Relaxed structures: P63/mmc SrCuAs(10-10) on Pm-3m BaSnO3(100)

1 cell of SrCuAs(10-10) on 2 of BaSnO3(100), with [1-210] along [010]; the film is strained by −2.8% and −3.1% in the plane and +1.5% along its normal. The learned potential PET-MAD placed the film on the substrate, for up to three pairs of terminations. DFT then relaxed up to 6 Å on each side of the interface, with the rest of the substrate held and the rest of the film rigid, and the same atoms of each slab alone.

The interface (12 As, 10 Ba, 12 Cu, 30 O, 10 Sn and 12 Sr atoms), relaxed in r2SCAN+rVV10:
86
Lattice="4.1233 0 0 0 8.2465 0 0 0 56" pbc="T T F"
O 2.059 2.06 6.637
O 2.059 6.183 6.637
Ba 0.001 4.122 6.762
Ba 0.001 8.245 6.762
O 0 2.06 8.698
Sn 2.061 2.059 8.677
O 2.062 4.122 8.698
O 0 6.183 8.698
Sn 2.061 6.183 8.677
O 2.062 8.245 8.698
O 2.061 2.062 10.747
O 2.061 6.185 10.747
Ba 4.121 4.12 10.776
Ba 4.121 8.244 10.776
O 2.062 0 12.81
O 0 2.062 12.81
Sn 2.062 2.062 12.81
O 2.062 4.123 12.81
O 0 6.185 12.81
Sn 2.062 6.185 12.81
Ba 0 0 14.872
O 2.062 2.062 14.872
Ba 0 4.123 14.872
O 2.062 6.185 14.872
O 2.062 0 16.934
O 0 2.062 16.934
Sn 2.062 2.062 16.934
O 2.062 4.123 16.934
O 0 6.185 16.934
Sn 2.062 6.185 16.934
Ba 0 0 18.995
O 2.062 2.062 18.995
Ba 0 4.123 18.995
O 2.062 6.185 18.995
Sn 2.062 2.05 21.04
O 0 2.07 21.045
O 2.062 8.238 20.994
O 2.062 4.134 21.084
O 0 6.181 21.105
Sn 2.062 6.201 21.087
Ba 0 4.116 23.042
Ba 0 0.004 23.119
O 2.062 1.895 23.069
O 2.062 6.379 23.225
O 2.062 4.138 24.712
O 0 1.983 25.026
Sn 2.062 2.124 25.115
Sn 2.062 6.115 25.36
O 2.062 0.082 25.591
O 0 6.207 25.953
Cu 4.123 3.391 26.635
Sr 0 0.341 27.227
As 2.061 3.076 27.706
Sr 4.123 5.284 28.692
As 2.061 7.391 29.754
Cu 2.061 2.989 30.007
Cu 4.122 7.444 30.931
As 4.122 3.208 31.157
Sr 2.061 5.328 32.236
Sr 2.061 1.104 32.296
Cu 4.122 3.222 33.536
As 4.122 7.345 33.542
As 2.061 3.221 34.791
Cu 2.061 7.345 34.797
Sr 4.122 1.158 36.032
Sr 4.123 5.285 36.03
Cu 2.061 3.222 37.264
As 2.061 7.345 37.27
As 4.122 3.221 38.519
Cu 4.122 7.345 38.526
Sr 2.06 1.158 39.76
Sr 2.061 5.285 39.758
Cu 4.122 3.222 40.993
As 4.122 7.345 40.998
As 2.061 3.221 42.248
Cu 2.061 7.345 42.254
Sr 4.122 1.158 43.489
Sr 4.123 5.285 43.486
Cu 2.062 3.224 44.705
As 2.059 7.343 44.742
As 0.001 3.221 45.987
Cu 4.121 7.344 45.982
Sr 2.06 1.194 47.171
Sr 2.066 5.249 47.175
As 0 7.339 48.444
Cu 2.062 7.344 49.355

The strained slab of P63/mmc SrCuAs(10-10) alone (12 As, 12 Cu and 12 Sr atoms), relaxed in r2SCAN+rVV10:
36
Lattice="4.1233 0 0 0 8.2465 0 0 0 36" pbc="T T F"
Cu 4.12 3.257 6.551
As 2.059 3.256 7.448
Sr 4.121 1.167 8.709
Sr 4.12 5.345 8.71
Cu 2.059 3.256 9.905
As 2.059 7.38 9.925
As 4.121 3.256 11.153
Cu 4.121 7.38 11.19
Sr 2.059 1.195 12.404
Sr 2.059 5.319 12.404
Cu 4.121 3.257 13.633
As 4.121 7.38 13.639
As 2.059 3.257 14.888
Cu 2.059 7.38 14.894
Sr 4.12 1.193 16.129
Sr 4.121 5.321 16.126
Cu 2.059 3.257 17.361
As 2.059 7.38 17.367
As 4.121 3.257 18.616
Cu 4.121 7.38 18.622
Sr 2.058 1.193 19.857
Sr 2.059 5.321 19.854
Cu 4.121 3.257 21.089
As 4.121 7.38 21.095
As 2.059 3.257 22.344
Cu 2.059 7.38 22.35
Sr 4.12 1.193 23.585
Sr 4.121 5.321 23.583
Cu 2.06 3.26 24.802
As 2.057 7.379 24.838
As 4.122 3.256 26.084
Cu 4.119 7.379 26.079
Sr 2.058 1.229 27.268
Sr 2.065 5.285 27.271
As 4.121 7.375 28.541
Cu 2.06 7.38 29.451

The interface (12 As, 10 Ba, 12 Cu, 30 O, 10 Sn and 12 Sr atoms), relaxed in r2SCAN+rVV10:
86
Lattice="4.1233 0 0 0 8.2465 0 0 0 57.6" pbc="T T F"
Sn 2.06 2.06 7.05
O 4.122 2.059 7.031
O 2.064 4.122 7.031
Sn 2.06 6.184 7.05
O 4.122 6.182 7.031
O 2.064 8.245 7.031
Ba 4.122 4.12 9.022
Ba 4.122 8.243 9.022
O 2.062 2.061 9.076
O 2.062 6.184 9.076
O 0.001 2.061 11.132
Sn 2.062 2.06 11.138
O 2.064 4.122 11.133
O 0.001 6.184 11.132
Sn 2.062 6.183 11.138
O 2.064 8.245 11.133
Ba 0 0 13.192
O 2.062 2.062 13.192
Ba 0 4.123 13.192
O 2.062 6.185 13.192
O 2.062 0 15.254
O 0 2.062 15.254
Sn 2.062 2.062 15.254
O 2.062 4.123 15.254
O 0 6.185 15.254
Sn 2.062 6.185 15.254
Ba 0 0 17.316
O 2.062 2.062 17.316
Ba 0 4.123 17.316
O 2.062 6.185 17.316
O 2.062 0 19.377
O 0 2.062 19.377
Sn 2.062 2.062 19.377
O 2.062 4.123 19.377
O 0 6.185 19.377
Sn 2.062 6.185 19.377
Ba 0 0.01 21.418
O 2.062 2.061 21.445
Ba 0 4.112 21.418
O 2.062 6.184 21.432
O 0.001 2.06 23.486
Sn 2.062 2.06 23.526
O 2.063 4.13 23.505
O 0.001 6.184 23.506
Sn 2.063 6.184 23.484
O 2.063 8.238 23.504
Ba 0.001 0.018 25.469
Ba 0.002 4.099 25.467
O 2.062 6.186 25.532
O 2.062 2.06 25.567
Cu 2.068 6.168 27.447
As 0.006 6.158 28.576
Sr 2.069 4.104 29.811
Sr 2.069 8.208 29.819
As 0.007 2.034 31.015
Cu 0.007 6.154 31.028
Cu 2.069 2.033 32.287
As 2.069 6.154 32.282
Sr 0.008 4.09 33.516
Sr 0.008 8.219 33.516
Cu 2.069 6.155 34.746
As 2.069 2.031 34.752
Cu 0.007 2.031 36.007
As 0.008 6.154 36.001
Sr 2.069 4.091 37.242
Sr 2.069 8.218 37.239
As 0.008 2.031 38.48
Cu 0.007 6.155 38.474
Cu 2.069 2.031 39.735
As 2.069 6.154 39.729
Sr 0.007 4.091 40.97
Sr 0.008 8.218 40.968
As 2.069 2.031 42.208
Cu 2.069 6.155 42.202
Cu 0.007 2.031 43.463
As 0.008 6.154 43.457
Sr 2.069 4.091 44.698
Sr 2.069 8.218 44.696
Cu 0.009 6.157 45.915
As 0.006 2.03 45.951
Cu 2.068 2.03 47.192
As 2.071 6.154 47.197
Sr 0.007 4.126 48.381
Sr 0.013 8.182 48.384
As 2.07 2.026 49.654
Cu 0.009 2.031 50.564
